Relaxed surfaces of Ti8C4N3 (C2/m)

Miller indices refer to the conventional cell with roughly a = 8.6 Å, b = 8.6 Å, c = 6.1 Å, beta = 134.9°. A slab's termination, or an adsorbate's site, needn't be the most stable one. Unless it was free, the lattice is the bulk crystal's, which may come from another functional.

A (001) slab (12 C, 9 N and 24 Ti atoms), relaxed in r2SCAN with the first 15 atoms held:
45
Lattice="6.0525 0 0 -0.0091 6.0525 0 0 0 25.4523" pbc="T T F"
Ti 0.05 0.05 11.63
Ti 2.988 0.045 11.632
C 1.514 1.517 11.632
N 4.541 1.517 11.632
Ti 0.041 2.988 11.632
Ti 2.979 2.983 11.633
N 1.51 4.543 11.632
Ti 1.507 1.509 13.722
N 0.007 0.007 13.772
C 3.033 0.007 13.772
Ti 4.528 1.536 13.772
C 0.002 3.033 13.772
C 3.029 3.033 13.772
Ti 1.53 4.53 13.772
Ti 4.55 4.557 13.822
N 4.529 1.516 7.304
N 1.509 4.531 7.304
C 4.528 4.534 7.317
Ti 5.99 3.082 7.448
Ti 3.073 5.995 7.448
Ti 3.079 3.084 7.489
Ti 5.983 5.992 7.454
C -0.001 -0.001 9.495
Ti 1.515 1.518 9.53
Ti 4.554 1.496 9.538
N 3.025 3.03 9.485
C 6.047 3.029 9.478
Ti 4.529 4.536 9.49
Ti 1.489 4.556 9.538
C 3.02 6.051 9.478
N 4.55 1.523 15.941
Ti 3.079 3.083 15.899
Ti 6.02 3.077 15.9
N 1.516 4.553 15.941
C 4.544 4.551 15.921
Ti 3.068 6.025 15.9
Ti 6.01 6.019 15.898
Ti 4.556 1.524 17.943
Ti 1.517 4.558 17.943
N 3.023 3.027 18.041
Ti 4.54 4.547 18.002
C 0.027 0.027 18.077
C 3.034 0.023 18.115
Ti 1.535 1.537 18.085
C 0.018 3.034 18.115

A (010) slab (12 C, 9 N and 24 Ti atoms), relaxed in r2SCAN with the first 15 atoms held:
45
Lattice="6.0438 0 0 -0.0056 6.0577 0 0 0 25.4668" pbc="T T F"
Ti -0.003 3.029 11.633
Ti 0 0 11.669
C 1.51 1.514 11.692
N 4.531 1.514 11.692
Ti 3.019 3.029 11.715
N 1.507 4.543 11.692
C 4.529 4.543 11.692
Ti 3.022 0 11.752
N 0 0 13.834
C 3.022 0 13.834
Ti 1.534 1.468 13.834
Ti 4.485 1.469 13.834
C 3.019 3.029 13.834
Ti 1.554 4.589 13.834
Ti 4.504 4.589 13.834
C 1.521 1.513 7.317
C 4.517 4.544 7.317
Ti 3.022 0 7.432
N 4.512 1.505 7.427
N 1.526 4.553 7.427
Ti 0 0 7.502
Ti -0.003 3.029 7.479
Ti 3.019 3.029 7.518
C 0 0 9.523
C -0.003 3.029 9.547
N 3.019 3.029 9.509
Ti 1.481 1.557 9.566
Ti 4.582 1.561 9.57
Ti 1.456 4.496 9.57
Ti 4.558 4.501 9.566
Ti 0 0 15.945
Ti 3.022 0 15.931
Ti 3.019 3.029 15.916
C 1.507 1.516 15.992
N 4.535 1.515 15.97
Ti -0.003 3.029 15.972
N 1.503 4.543 15.97
C 4.531 4.542 15.992
Ti 1.466 1.574 18.028
Ti 4.586 1.574 17.979
Ti 1.452 4.484 17.979
Ti 4.572 4.484 18.028
C -0.003 3.029 18.125
C 0 0 18.198
N 3.019 3.029 18.175

A (20-1) slab (12 C, 9 N and 24 Ti atoms), relaxed in r2SCAN with the first 15 atoms held:
45
Lattice="6.0553 0 0 -0.0035 6.0553 0 0 0 25.4721" pbc="T T F"
Ti 1.498 1.499 11.627
Ti 4.543 1.484 11.692
N 3.012 3.014 11.692
N 6.04 3.014 11.692
Ti 1.481 4.544 11.692
N 3.01 6.041 11.692
C 6.038 6.041 11.692
Ti 4.526 4.528 11.757
C 4.523 1.496 13.83
Ti 3.044 3.046 13.815
Ti 5.994 3.052 13.83
C 1.494 4.524 13.83
C 4.522 4.524 13.83
Ti 3.049 5.996 13.83
Ti 5.999 6.003 13.846
C 3.026 3.027 7.328
N 6.031 3.032 7.401
N 3.028 6.033 7.401
N 6.034 6.037 7.368
Ti 1.507 1.508 7.499
Ti 4.528 1.509 7.515
Ti 1.507 4.529 7.515
Ti 4.523 4.525 7.464
C 4.528 1.504 9.516
C 1.502 4.529 9.516
Ti 0.029 0.029 9.558
Ti 2.972 0.035 9.575
C 1.503 1.504 9.554
Ti 0.034 2.972 9.575
Ti 2.978 2.98 9.587
Ti 4.502 1.508 15.926
Ti 1.505 4.503 15.926
Ti 4.513 4.516 15.923
Ti 1.497 1.498 15.961
C 3.004 3.006 15.978
N 6.035 3.005 15.973
N 3.002 6.037 15.973
N 6.034 6.038 15.988
Ti 0.025 0.025 17.983
Ti 2.951 0.027 17.981
Ti 0.026 2.951 17.981
Ti 2.952 2.954 18.029
C 1.485 1.486 18.089
C 4.521 1.483 18.199
C 1.481 4.522 18.199
